Relaxed surfaces of Gd3Si2O6Cl5 (C2/m)

Miller indices refer to the conventional cell with roughly a = 10.7 Å, b = 10.6 Å, c = 11.9 Å, beta = 103.1°. A slab's termination, or an adsorbate's site, needn't be the most stable one. Unless it was free, the lattice is the bulk crystal's, which may come from another functional.

A (001) slab (10 Cl, 6 Gd, 12 O and 4 Si atoms), relaxed in r2SCAN with the first 10 atoms held:
32
Lattice="7.4645 0 0 -0.0846 7.4641 0 0 0 25.0273" pbc="T T F"
Si 4.488 0.807 10.873
Si 6.624 2.967 10.873
O 4.498 0.817 12.514
Gd 1.824 1.887 12.514
O 6.614 2.957 12.514
Cl 3.19 4.226 12.475
Gd 5.513 5.619 12.514
Cl 0.372 7.012 12.552
Si 4.488 0.807 14.155
Si 6.624 2.968 14.155
Cl 3.837 0.146 7.703
Cl 7.271 3.619 7.704
Cl 3.465 3.949 8.201
Cl 0.097 7.28 8.2
Gd 1.823 1.882 8.727
Gd 5.512 5.616 8.727
O 5.552 1.891 10.332
O 2.967 1.244 10.553
O 0.677 2.518 10.553
O 6.169 4.483 10.553
O 4.869 6.759 10.553
O 2.97 1.257 14.474
O 0.68 2.53 14.474
O 6.158 4.48 14.474
O 4.858 6.756 14.474
O 5.559 1.884 14.696
Gd 1.824 1.893 16.3
Gd 5.514 5.623 16.3
Cl 3.466 3.959 16.827
Cl 0.097 7.289 16.826
Cl 3.841 0.156 17.323
Cl 7.274 3.629 17.324
